Relaxed surfaces of La4Al2O9 (P21/c)

Miller indices refer to the conventional cell with roughly a = 7.8 Å, b = 11.1 Å, c = 11.5 Å, beta = 109.3°. A slab's termination, or an adsorbate's site, needn't be the most stable one. Unless it was free, the lattice is the bulk crystal's, which may come from another functional.

A (011) slab (8 Al, 16 La and 36 O atoms), relaxed in r2SCAN with the first 28 atoms held:
60
Lattice="7.9458 0 0 3.8829 15.4569 0 0 0 23.0329" pbc="T T F"
La 6.971 11.546 9.903
La 2.935 11.482 9.977
La 4.912 14.871 9.988
Al 4.69 8.57 10.099
Al 9.248 8.524 10.178
O 2.996 8.936 10.445
O 7.012 4.997 10.694
O 4.927 12.631 10.669
O 8.953 12.727 10.695
O 2.985 5.026 10.789
La 3.07 2.647 11.116
O 3.245 0.159 11.177
La 6.979 2.575 11.182
O 6.763 0.039 11.273
O 5.246 8.358 11.76
La 5.03 5.822 11.851
La 8.939 5.751 11.917
O 8.764 8.239 11.856
O 1.078 3.372 12.244
O 4.997 3.401 12.339
O 6.938 11.128 12.338
O 3.019 11.224 12.364
O 4.95 14.919 12.588
Al 6.644 15.331 12.855
Al 11.202 15.285 12.934
La 3.034 8.983 13.045
La 8.92 12.308 13.13
La 5.011 12.372 13.056
O 5.264 4.69 7.71
O 8.639 4.609 7.783
O 3.01 3.25 8.229
Al 1.303 3.145 8.334
Al 4.724 3.204 8.274
La 2.991 5.879 8.6
La 6.974 6.06 8.6
O 10.977 13.832 8.936
O 6.87 13.864 8.954
O 5.253 9.923 9.223
O 4.863 6.901 9.429
O 9.065 6.904 9.433
O 8.69 9.929 9.365
O 5.251 2.196 9.5
O 0.849 2.093 9.56
La 8.942 14.687 9.619
La 6.949 9.167 13.414
O 6.758 6.201 13.533
O 3.214 6.305 13.473
O 2.943 1.494 13.6
O 7.146 1.497 13.604
O 7.202 13.925 13.668
O 10.639 13.932 13.81
O 4.915 10.023 14.097
O 9.022 9.991 14.079
La 5.034 2.338 14.433
La 1.072 2.519 14.433
Al 2.76 5.252 14.699
O 8.999 5.147 14.804
Al 7.285 5.193 14.759
O 6.745 3.707 15.323
O 3.37 3.788 15.25

A (011) slab with OH added as an adsorbate (8 Al, 1 H, 16 La and 37 O atoms, net moment 1 μB), relaxed in r2SCAN with the first 31 atoms held:
62
Lattice="7.9458 0 0 3.8829 15.4569 0 0 0 23.0329" pbc="T T F"
O 8.639 4.609 6.533
O 5.264 4.69 6.46
Al 4.724 3.204 7.024
O 3.01 3.25 6.979
Al 1.303 3.145 7.084
La 2.991 5.879 7.35
La 6.974 6.06 7.35
O 10.977 13.832 7.686
O 6.87 13.864 7.704
O 5.253 9.923 7.973
O 8.69 9.929 8.115
O 5.251 2.196 8.25
O 4.863 6.901 8.179
O 9.065 6.904 8.183
O 0.849 2.093 8.31
La 8.942 14.687 8.369
La 2.935 11.482 8.727
La 6.971 11.546 8.653
La 4.912 14.871 8.738
Al 4.69 8.57 8.849
Al 9.248 8.524 8.928
O 2.996 8.936 9.195
O 7.012 4.997 9.444
O 4.927 12.631 9.419
O 8.953 12.727 9.445
O 2.985 5.026 9.539
O 3.245 0.159 9.927
La 3.07 2.647 9.866
La 6.979 2.575 9.932
O 6.763 0.039 10.023
O 5.246 8.358 10.51
O 8.725 8.144 10.583
La 5.052 5.938 10.682
La 8.874 5.853 10.733
O 6.944 11.154 10.984
O 3.006 11.255 10.97
O 1.075 3.348 11.057
O 4.984 3.374 11.081
O 4.95 15.063 11.306
Al 6.663 15.295 11.608
Al 11.188 15.227 11.673
La 4.992 12.369 11.819
La 3.031 9.183 11.907
La 8.942 12.341 11.893
O 6.854 6.277 12.123
La 6.949 9.134 12.128
O 3.304 6.53 12.299
O 2.991 1.436 12.391
O 7.08 1.394 12.405
O 7.139 13.818 12.358
O 10.768 13.768 12.475
O 9.008 10.099 12.797
O 4.934 10.187 12.826
La 5.051 2.483 13.211
La 1.013 2.663 13.187
O 9.017 5.275 13.382
Al 2.765 5.4 13.435
Al 7.268 5.529 13.656
O 6.842 3.838 13.852
O 3.358 3.919 13.975
O 6.859 6.737 14.827
H 6.922 6.642 15.774

A (011) slab with OH added as an adsorbate (8 Al, 1 H, 16 La and 37 O atoms, net moment 1 μB), relaxed in r2SCAN with the first 31 atoms held:
62
Lattice="7.9458 0 0 3.8829 15.4569 0 0 0 23.0329" pbc="T T F"
O 8.639 4.609 6.533
O 5.264 4.69 6.46
Al 4.724 3.204 7.024
O 3.01 3.25 6.979
Al 1.303 3.145 7.084
La 2.991 5.879 7.35
La 6.974 6.06 7.35
O 10.977 13.832 7.686
O 6.87 13.864 7.704
O 5.253 9.923 7.973
O 8.69 9.929 8.115
O 5.251 2.196 8.25
O 4.863 6.901 8.179
O 9.065 6.904 8.183
O 0.849 2.093 8.31
La 8.942 14.687 8.369
La 2.935 11.482 8.727
La 6.971 11.546 8.653
La 4.912 14.871 8.738
Al 4.69 8.57 8.849
Al 9.248 8.524 8.928
O 2.996 8.936 9.195
O 7.012 4.997 9.444
O 4.927 12.631 9.419
O 8.953 12.727 9.445
O 2.985 5.026 9.539
O 3.245 0.159 9.927
La 3.07 2.647 9.866
La 6.979 2.575 9.932
O 6.763 0.039 10.023
O 5.246 8.358 10.51
La 8.929 5.822 10.617
O 8.711 8.126 10.572
La 5.023 5.961 10.836
O 1.092 3.095 10.889
O 6.943 11.176 10.968
O 3 11.255 10.969
O 4.999 3.507 11.152
O 4.947 15.228 11.421
Al 6.695 15.316 11.623
Al 11.152 15.275 11.695
La 4.978 12.376 11.83
La 3.01 9.177 11.928
La 8.945 12.352 11.888
La 6.956 9.163 12.083
O 7.114 13.802 12.335
O 3.115 1.438 12.422
O 6.969 1.438 12.424
O 3.159 6.557 12.378
O 6.79 6.456 12.465
O 10.781 13.774 12.454
O 8.988 4.827 12.744
O 9.004 10.112 12.812
O 4.932 10.201 12.831
La 1.071 2.476 13.076
La 5.029 2.722 13.32
Al 7.578 5.428 13.62
Al 2.46 5.488 13.56
O 6.883 3.939 14.128
O 3.234 4.038 14.064
O 8.993 6.236 14.636
H 8.995 6.838 15.381

A (011) slab with OH added as an adsorbate (8 Al, 1 H, 16 La and 37 O atoms, net moment 1 μB), relaxed in r2SCAN with the first 31 atoms held:
62
Lattice="7.9458 0 0 3.8829 15.4569 0 0 0 23.0329" pbc="T T F"
O 8.639 4.609 6.533
O 5.264 4.69 6.46
Al 4.724 3.204 7.024
O 3.01 3.25 6.979
Al 1.303 3.145 7.084
La 2.991 5.879 7.35
La 6.974 6.06 7.35
O 10.977 13.832 7.686
O 6.87 13.864 7.704
O 5.253 9.923 7.973
O 8.69 9.929 8.115
O 5.251 2.196 8.25
O 4.863 6.901 8.179
O 9.065 6.904 8.183
O 0.849 2.093 8.31
La 8.942 14.687 8.369
La 2.935 11.482 8.727
La 6.971 11.546 8.653
La 4.912 14.871 8.738
Al 4.69 8.57 8.849
Al 9.248 8.524 8.928
O 2.996 8.936 9.195
O 7.012 4.997 9.444
O 4.927 12.631 9.419
O 8.953 12.727 9.445
O 2.985 5.026 9.539
O 3.245 0.159 9.927
La 3.07 2.647 9.866
La 6.979 2.575 9.932
O 6.763 0.039 10.023
O 5.246 8.358 10.51
O 8.698 8.132 10.573
La 5.001 5.939 10.709
La 8.998 5.852 10.742
O 1.086 3.356 11.046
O 3 11.249 10.97
O 6.937 11.178 10.971
O 4.997 3.377 11.07
O 4.945 15.053 11.297
Al 6.659 15.267 11.599
Al 11.185 15.257 11.68
La 4.974 12.378 11.819
La 3.021 9.166 11.913
La 8.949 12.346 11.895
O 3.122 6.472 12.11
La 6.937 9.174 12.076
O 2.998 1.387 12.399
O 7.087 1.435 12.384
O 6.631 6.447 12.412
O 7.125 13.793 12.353
O 10.759 13.788 12.473
O 9.005 10.096 12.798
O 4.924 10.185 12.829
La 5.002 2.484 13.206
La 1.135 2.679 13.183
O 8.967 5.313 13.366
Al 7.273 5.35 13.52
Al 2.775 5.594 13.617
O 3.24 3.901 13.675
O 6.773 3.823 14.018
O 3.232 6.426 15.054
H 3.172 7.365 15.21

A (011) slab (8 Al, 16 La and 36 O atoms), relaxed in r2SCAN with the first 31 atoms held:
60
Lattice="7.9458 0 0 3.8829 15.4569 0 0 0 23.0329" pbc="T T F"
O 8.639 4.609 6.533
O 5.264 4.69 6.46
Al 4.724 3.204 7.024
O 3.01 3.25 6.979
Al 1.303 3.145 7.084
La 2.991 5.879 7.35
La 6.974 6.06 7.35
O 10.977 13.832 7.686
O 6.87 13.864 7.704
O 5.253 9.923 7.973
O 8.69 9.929 8.115
O 5.251 2.196 8.25
O 4.863 6.901 8.179
O 9.065 6.904 8.183
O 0.849 2.093 8.31
La 8.942 14.687 8.369
La 2.935 11.482 8.727
La 6.971 11.546 8.653
La 4.912 14.871 8.738
Al 4.69 8.57 8.849
Al 9.248 8.524 8.928
O 2.996 8.936 9.195
O 7.012 4.997 9.444
O 4.927 12.631 9.419
O 8.953 12.727 9.445
O 2.985 5.026 9.539
O 3.245 0.159 9.927
La 3.07 2.647 9.866
La 6.979 2.575 9.932
O 6.763 0.039 10.023
O 5.246 8.358 10.51
La 8.927 5.863 10.632
O 8.703 8.103 10.572
La 5.024 5.954 10.691
O 6.95 11.142 11.003
O 2.993 11.219 10.995
O 4.987 3.447 11.08
O 1.08 3.393 11.195
O 1.064 0.116 11.61
Al 6.708 15.305 11.605
Al 11.138 15.265 11.679
La 4.977 12.303 11.829
La 3.009 9.195 11.948
La 8.946 12.339 11.855
La 6.963 9.191 12.096
O 3.173 6.356 12.244
O 6.805 6.201 12.307
O 7.042 13.775 12.3
O 3.223 1.392 12.422
O 6.859 1.399 12.421
O 10.847 13.753 12.424
O 9.007 10.119 12.799
O 4.926 10.156 12.849
La 1.074 2.197 13.107
La 5.031 2.619 13.231
Al 2.584 5.413 13.535
Al 7.475 5.331 13.602
O 3.061 3.84 13.919
O 7.063 3.744 13.998
O 8.997 5.927 14.049

A (011) slab with OH added as an adsorbate (8 Al, 1 H, 16 La and 37 O atoms, net moment 1 μB), relaxed in HSE06+D4 with the first 31 atoms held:
62
Lattice="7.9458 0 0 3.8829 15.4569 0 0 0 23.0329" pbc="T T F"
O 8.639 4.609 6.533
O 5.264 4.69 6.46
Al 4.724 3.204 7.024
O 3.01 3.25 6.979
Al 1.303 3.145 7.084
La 2.991 5.879 7.35
La 6.974 6.06 7.35
O 10.977 13.832 7.686
O 6.87 13.864 7.704
O 5.253 9.923 7.973
O 8.69 9.929 8.115
O 5.251 2.196 8.25
O 4.863 6.901 8.179
O 9.065 6.904 8.183
O 0.849 2.093 8.31
La 8.942 14.687 8.369
La 2.935 11.482 8.727
La 6.971 11.546 8.653
La 4.912 14.871 8.738
Al 4.69 8.57 8.849
Al 9.248 8.524 8.928
O 2.996 8.936 9.195
O 7.012 4.997 9.444
O 4.927 12.631 9.419
O 8.953 12.727 9.445
O 2.985 5.026 9.539
O 3.245 0.159 9.927
La 3.07 2.647 9.866
La 6.979 2.575 9.932
O 6.763 0.039 10.023
O 5.246 8.358 10.51
La 8.932 5.807 10.581
O 8.724 8.114 10.566
La 5.023 5.965 10.816
O 1.093 3.086 10.865
O 3.012 11.241 10.96
O 6.925 11.161 10.963
O 4.999 3.507 11.127
O 4.95 15.188 11.422
Al 6.696 15.31 11.608
Al 11.155 15.269 11.68
La 4.979 12.421 11.761
La 2.963 9.16 11.866
La 8.948 12.352 11.852
La 6.995 9.15 12.027
O 3.154 6.561 12.322
O 7.124 13.789 12.297
O 3.106 1.44 12.402
O 6.984 1.442 12.4
O 6.792 6.46 12.418
O 10.771 13.763 12.421
O 8.988 4.826 12.694
O 9.007 10.084 12.763
O 4.932 10.154 12.843
La 1.072 2.482 13.036
La 5.028 2.733 13.275
Al 2.46 5.492 13.502
Al 7.578 5.428 13.562
O 3.244 4.049 13.998
O 6.878 3.948 14.068
O 9.004 6.247 14.568
H 9.012 6.855 15.304

A (011) slab with OH added as an adsorbate (8 Al, 1 H, 16 La and 37 O atoms, net moment 1 μB), relaxed in HSE06+D4 with the first 31 atoms held:
62
Lattice="7.9458 0 0 3.8829 15.4569 0 0 0 23.0329" pbc="T T F"
O 8.639 4.609 6.533
O 5.264 4.69 6.46
Al 4.724 3.204 7.024
O 3.01 3.25 6.979
Al 1.303 3.145 7.084
La 2.991 5.879 7.35
La 6.974 6.06 7.35
O 10.977 13.832 7.686
O 6.87 13.864 7.704
O 5.253 9.923 7.973
O 8.69 9.929 8.115
O 5.251 2.196 8.25
O 4.863 6.901 8.179
O 9.065 6.904 8.183
O 0.849 2.093 8.31
La 8.942 14.687 8.369
La 2.935 11.482 8.727
La 6.971 11.546 8.653
La 4.912 14.871 8.738
Al 4.69 8.57 8.849
Al 9.248 8.524 8.928
O 2.996 8.936 9.195
O 7.012 4.997 9.444
O 4.927 12.631 9.419
O 8.953 12.727 9.445
O 2.985 5.026 9.539
O 3.245 0.159 9.927
La 3.07 2.647 9.866
La 6.979 2.575 9.932
O 6.763 0.039 10.023
O 5.246 8.358 10.51
La 8.929 5.834 10.584
O 8.691 8.11 10.55
La 5.023 5.981 10.824
O 1.094 3.08 10.862
O 6.952 11.179 10.918
O 2.996 11.262 10.934
O 4.998 3.491 11.121
O 4.949 15.206 11.345
Al 6.686 15.302 11.613
Al 11.165 15.264 11.683
La 4.981 12.356 11.808
La 3.025 9.206 11.92
La 8.95 12.34 11.877
La 6.962 9.183 12.043
O 3.162 6.563 12.332
O 7.109 13.79 12.311
O 3.1 1.432 12.397
O 6.99 1.438 12.395
O 6.772 6.457 12.43
O 10.789 13.768 12.435
O 8.982 4.835 12.689
O 9.009 10.131 12.761
O 4.934 10.218 12.781
La 1.072 2.5 13.039
La 5.028 2.727 13.268
Al 2.456 5.493 13.5
Al 7.572 5.431 13.565
O 3.228 4.036 13.986
O 6.882 3.938 14.06
O 8.992 6.241 14.574
H 9 6.864 15.298

A (011) slab with OH added as an adsorbate (8 Al, 1 H, 16 La and 37 O atoms, net moment 1 μB), relaxed in HSE06+D4 with the first 31 atoms held:
62
Lattice="7.9458 0 0 3.8829 15.4569 0 0 0 23.0329" pbc="T T F"
O 8.639 4.609 6.533
O 5.264 4.69 6.46
Al 4.724 3.204 7.024
O 3.01 3.25 6.979
Al 1.303 3.145 7.084
La 2.991 5.879 7.35
La 6.974 6.06 7.35
O 10.977 13.832 7.686
O 6.87 13.864 7.704
O 5.253 9.923 7.973
O 8.69 9.929 8.115
O 5.251 2.196 8.25
O 4.863 6.901 8.179
O 9.065 6.904 8.183
O 0.849 2.093 8.31
La 8.942 14.687 8.369
La 2.935 11.482 8.727
La 6.971 11.546 8.653
La 4.912 14.871 8.738
Al 4.69 8.57 8.849
Al 9.248 8.524 8.928
O 2.996 8.936 9.195
O 7.012 4.997 9.444
O 4.927 12.631 9.419
O 8.953 12.727 9.445
O 2.985 5.026 9.539
O 3.245 0.159 9.927
La 3.07 2.647 9.866
La 6.979 2.575 9.932
O 6.763 0.039 10.023
O 5.246 8.358 10.51
O 8.743 8.132 10.58
La 8.868 5.83 10.696
La 5.053 5.945 10.665
O 1.075 3.339 11.024
O 6.928 11.142 10.974
O 3.015 11.243 10.957
O 4.984 3.371 11.059
O 4.952 15.036 11.299
Al 6.663 15.291 11.593
La 4.99 12.41 11.75
Al 11.19 15.224 11.658
La 2.984 9.172 11.848
La 8.947 12.346 11.859
O 6.863 6.27 12.075
La 6.991 9.133 12.069
O 3.308 6.536 12.262
O 7.147 13.806 12.319
O 2.986 1.436 12.371
O 7.089 1.396 12.383
O 10.762 13.758 12.441
O 9.015 10.083 12.747
O 4.935 10.15 12.831
La 1.013 2.66 13.141
La 5.053 2.491 13.166
O 9.027 5.248 13.308
Al 2.77 5.392 13.377
Al 7.285 5.518 13.6
O 6.845 3.836 13.794
O 3.371 3.924 13.922
O 6.917 6.737 14.772
H 6.986 6.633 15.715

A (011) slab (8 Al, 16 La and 36 O atoms), relaxed in HSE06+D4 with the first 31 atoms held:
60
Lattice="7.9458 0 0 3.8829 15.4569 0 0 0 23.0329" pbc="T T F"
O 8.639 4.609 6.533
O 5.264 4.69 6.46
Al 4.724 3.204 7.024
O 3.01 3.25 6.979
Al 1.303 3.145 7.084
La 2.991 5.879 7.35
La 6.974 6.06 7.35
O 10.977 13.832 7.686
O 6.87 13.864 7.704
O 5.253 9.923 7.973
O 8.69 9.929 8.115
O 5.251 2.196 8.25
O 4.863 6.901 8.179
O 9.065 6.904 8.183
O 0.849 2.093 8.31
La 8.942 14.687 8.369
La 2.935 11.482 8.727
La 6.971 11.546 8.653
La 4.912 14.871 8.738
Al 4.69 8.57 8.849
Al 9.248 8.524 8.928
O 2.996 8.936 9.195
O 7.012 4.997 9.444
O 4.927 12.631 9.419
O 8.953 12.727 9.445
O 2.985 5.026 9.539
O 3.245 0.159 9.927
La 3.07 2.647 9.866
La 6.979 2.575 9.932
O 6.763 0.039 10.023
O 5.246 8.358 10.51
La 8.924 5.862 10.608
O 8.696 8.092 10.558
La 5.023 5.955 10.664
O 6.951 11.148 10.975
O 2.995 11.224 10.973
O 4.986 3.433 11.054
O 1.081 3.391 11.172
O 1.065 0.121 11.61
Al 6.707 15.297 11.593
Al 11.142 15.26 11.667
La 4.977 12.297 11.799
La 8.949 12.336 11.824
La 3.017 9.207 11.915
La 6.964 9.206 12.048
O 3.197 6.365 12.201
O 6.784 6.177 12.259
O 7.042 13.766 12.273
O 3.218 1.39 12.398
O 6.867 1.402 12.388
O 10.849 13.746 12.399
O 9.008 10.124 12.747
O 4.929 10.16 12.804
La 1.074 2.187 13.063
La 5.032 2.602 13.186
Al 7.464 5.295 13.53
Al 2.603 5.393 13.458
O 3.092 3.836 13.863
O 8.998 5.879 13.924
O 7.05 3.723 13.955
